Relaxed structures: R-3m CaCN2(01-12) on Pnma CaSc2O4(001)

3 cells of CaCN2(01-12) on 2 of CaSc2O4(001), with [20-2-1] along [010]; the film is strained by +4.0% and −3.9% in the plane and +0.5% along its normal. The learned potential PET-MAD placed the film on the substrate, for up to three pairs of terminations. DFT then relaxed up to 6 Å on each side of the interface, with the rest of the substrate held and the rest of the film rigid, and the same atoms of each slab alone.

The interface (21 C, 37 Ca, 42 N, 64 O and 32 Sc atoms), relaxed in r2SCAN+rVV10:
196
Lattice="6.2789 0 0 0 9.4215 0 0 0 56" pbc="T T F"
O 2.358 0.22 7.486
O 5.497 0.22 7.486
O 0.786 6.764 8.067
O 3.925 6.764 8.067
Ca 2.357 2.308 8.242
Ca 5.496 2.308 8.242
Sc 0.788 8.822 8.398
Sc 3.927 8.822 8.398
Sc 2.356 5.635 8.544
Sc 5.495 5.635 8.544
O 0.786 4.053 8.596
O 3.926 4.053 8.596
O 0.786 1.339 9.591
O 3.926 1.339 9.591
O 2.355 8.338 10.016
O 5.494 8.338 10.016
O 2.356 5.462 10.536
O 5.495 5.462 10.536
Sc 2.356 0.749 10.939
Sc 5.496 0.749 10.939
Sc 0.787 4.044 10.946
Sc 3.926 4.044 10.946
Ca 0.785 7.195 11.331
Ca 3.925 7.195 11.331
O 2.355 2.816 11.625
O 5.495 2.816 11.625
O 0.786 0.238 12.15
O 3.926 0.238 12.15
O 0.785 4.907 12.838
O 3.924 4.907 12.838
O 2.355 7.46 13.321
O 5.494 7.46 13.321
Ca 0.785 2.409 13.537
Ca 3.924 2.409 13.537
Sc 2.355 5.465 14.048
Sc 5.494 5.465 14.048
Sc 0.785 8.754 13.991
Sc 3.924 8.754 13.991
O 2.355 0.754 14.392
O 5.494 0.754 14.392
O 2.355 3.539 14.975
O 5.494 3.539 14.975
O 0.785 5.883 15.498
O 3.924 5.883 15.498
O 0.785 8.667 16.081
O 3.924 8.667 16.081
Sc 0.785 3.957 16.425
Sc 3.924 3.957 16.425
Sc 2.355 0.668 16.482
Sc 5.494 0.668 16.482
Ca 2.355 7.013 16.936
Ca 5.494 7.013 16.936
O 0.785 1.962 17.152
O 3.924 1.962 17.152
O 2.355 4.515 17.635
O 5.494 4.515 17.635
O 2.355 9.226 18.39
O 5.494 9.226 18.39
O 0.785 6.673 18.872
O 3.924 6.673 18.872
Ca 2.355 2.302 19.088
Ca 5.494 2.302 19.088
Sc 2.355 5.378 19.543
Sc 5.494 5.378 19.543
Sc 0.785 8.667 19.599
Sc 3.924 8.667 19.599
O 0.785 3.956 19.944
O 3.924 3.956 19.944
O 0.785 1.172 20.527
O 3.924 1.172 20.527
O 2.355 8.25 21.049
O 5.494 8.25 21.049
O 2.355 5.465 21.633
O 5.494 5.465 21.633
Sc 2.355 0.754 21.977
Sc 5.494 0.754 21.977
Sc 0.785 4.043 22.033
Sc 3.924 4.043 22.033
Ca 0.785 7.119 22.488
Ca 3.924 7.119 22.488
O 2.355 2.749 22.704
O 5.494 2.749 22.704
O 0.785 0.196 23.186
O 3.924 0.196 23.186
O 0.788 4.956 23.882
O 3.915 4.972 23.875
O 2.357 7.484 24.436
O 5.491 7.496 24.413
Ca 0.784 2.374 24.641
Ca 3.932 2.4 24.637
Sc 2.349 5.457 25.071
Sc 5.492 5.48 25.073
Sc 0.79 8.734 25.119
Sc 3.919 8.751 25.11
O 2.373 0.74 25.509
O 5.487 0.699 25.507
O 5.464 3.602 25.95
O 2.383 3.568 25.969
O 0.753 5.914 26.497
O 3.942 5.917 26.53
O 0.816 8.667 27.273
O 3.878 8.68 27.348
Sc 0.752 3.932 27.398
Sc 3.907 4.016 27.47
Sc 5.528 0.667 27.552
Sc 2.382 0.845 27.567
O 0.751 1.951 27.816
Ca 2.339 6.926 27.881
O 4.035 2.013 27.976
Ca 5.479 6.901 27.99
O 2.258 4.643 28.541
O 5.577 4.463 28.738
N 3.954 6.642 29.827
N 5.526 9.331 29.924
N 2.479 1.179 30.087
N 0.935 7.54 30.132
C 0.108 8.462 30.06
Ca 4.731 2.499 30.216
Ca 1.07 4.917 30.433
C 3.825 5.613 30.481
C 1.598 1.904 30.55
Ca 3.257 8.592 30.734
N 0.767 2.618 31.095
N 3.638 4.592 31.13
N 4.382 2.054 32.758
N 0.39 5.374 32.808
N 2.486 8.566 32.994
C 5.239 1.357 33.29
Ca 2.062 1.58 33.264
Ca 4.374 4.506 33.331
Ca 0.23 7.711 33.319
C 1.198 4.653 33.39
C 3.328 7.783 33.435
N 6.114 0.663 33.815
N 4.184 6.994 33.822
N 2.009 3.921 33.947
N 2.543 1.184 35.709
N 4.636 4.324 35.709
N 0.45 7.465 35.709
Ca 0.278 0.535 36.264
C 3.42 0.539 36.266
Ca 2.371 3.675 36.264
C 5.513 3.679 36.266
C 1.327 6.82 36.266
Ca 4.464 6.816 36.264
N 0.108 3.032 36.824
N 2.201 6.172 36.824
N 4.294 9.313 36.824
N 0.524 0.344 38.644
N 2.617 3.484 38.644
N 4.71 6.625 38.644
Ca 0.352 2.835 39.199
C 3.494 2.839 39.201
Ca 2.445 5.975 39.199
C 5.587 5.979 39.201
C 1.401 9.12 39.201
Ca 4.538 9.116 39.199
N 4.368 2.191 39.758
N 0.182 5.332 39.758
N 2.275 8.472 39.758
N 0.597 2.643 41.578
N 2.69 5.784 41.578
N 4.783 8.925 41.578
C 1.474 1.998 42.136
Ca 4.611 1.994 42.134
Ca 0.425 5.135 42.134
C 3.567 5.139 42.136
Ca 2.518 8.275 42.134
C 5.66 8.28 42.136
N 2.349 1.351 42.693
N 4.442 4.491 42.693
N 0.256 7.632 42.693
N 4.989 1.796 44.552
N 0.803 4.936 44.552
N 2.896 8.076 44.552
Ca 2.687 1.067 45.113
C 5.827 1.067 45.07
C 1.641 4.208 45.07
Ca 4.78 4.208 45.113
Ca 0.594 7.348 45.113
C 3.734 7.348 45.07
N 0.383 0.338 45.591
N 2.476 3.478 45.591
N 4.569 6.619 45.591
N 2.935 0.893 47.587
N 5.028 4.033 47.587
N 0.842 7.174 47.587
C 3.811 0.138 48.034
Ca 0.612 0.178 47.969
Ca 2.705 3.319 47.969
C 5.904 3.278 48.034
C 1.718 6.419 48.034
Ca 4.798 6.46 47.969
N 0.487 2.531 48.458
N 2.579 5.671 48.458
N 4.672 8.812 48.458

The strained slab of R-3m CaCN2(01-12) alone (21 C, 21 Ca and 42 N atoms), relaxed in r2SCAN+rVV10:
84
Lattice="6.2789 0 0 0 9.4215 0 0 0 32" pbc="T T F"
N 4.399 0.004 6.794
N 0.213 3.145 6.794
N 2.306 6.285 6.794
C 1.072 2.389 7.215
C 3.164 5.529 7.215
C 5.258 8.669 7.215
Ca 4.271 2.347 7.255
Ca 0.085 5.487 7.255
Ca 2.178 8.628 7.255
N 1.944 1.619 7.643
N 4.037 4.76 7.643
N 6.13 7.901 7.643
N 4.49 2.202 9.628
N 0.304 5.343 9.628
N 2.397 8.483 9.628
Ca 2.181 1.465 10.098
C 5.325 1.463 10.142
C 1.139 4.604 10.142
Ca 4.274 4.606 10.098
Ca 0.088 7.746 10.098
C 3.232 7.744 10.142
N 6.161 0.725 10.654
N 1.975 3.865 10.654
N 4.068 7.006 10.654
N 2.516 1.184 12.507
N 4.609 4.325 12.507
N 0.423 7.465 12.507
Ca 0.251 0.535 13.062
C 3.393 0.539 13.064
Ca 2.344 3.676 13.062
C 5.486 3.68 13.064
C 1.3 6.82 13.064
Ca 4.437 6.816 13.062
N 0.082 3.032 13.621
N 2.175 6.173 13.621
N 4.268 9.313 13.621
N 0.497 0.344 15.442
N 2.59 3.484 15.442
N 4.683 6.625 15.442
Ca 0.325 2.835 15.997
C 3.467 2.839 15.999
Ca 2.418 5.976 15.997
C 5.56 5.98 15.999
C 1.374 9.12 15.999
Ca 4.511 9.116 15.997
N 4.341 2.192 16.556
N 0.155 5.332 16.556
N 2.248 8.473 16.556
N 0.571 2.644 18.376
N 2.664 5.784 18.376
N 4.757 8.925 18.376
C 1.448 1.999 18.933
Ca 4.585 1.995 18.931
Ca 0.399 5.135 18.931
C 3.541 5.139 18.933
Ca 2.492 8.276 18.931
C 5.634 8.28 18.933
N 2.322 1.351 19.491
N 4.415 4.492 19.491
N 0.229 7.632 19.491
N 4.962 1.796 21.35
N 0.776 4.936 21.35
N 2.869 8.077 21.35
Ca 2.66 1.068 21.911
C 5.8 1.068 21.867
C 1.614 4.208 21.867
Ca 4.753 4.208 21.911
Ca 0.567 7.349 21.911
C 3.707 7.349 21.867
N 0.356 0.338 22.389
N 2.45 3.478 22.389
N 4.542 6.619 22.389
N 2.909 0.893 24.385
N 5.001 4.034 24.385
N 0.816 7.174 24.385
C 3.785 0.138 24.831
Ca 0.585 0.179 24.767
Ca 2.678 3.319 24.767
C 5.878 3.279 24.831
C 1.692 6.419 24.831
Ca 4.771 6.46 24.767
N 0.46 2.531 25.256
N 2.553 5.671 25.256
N 4.646 8.812 25.256
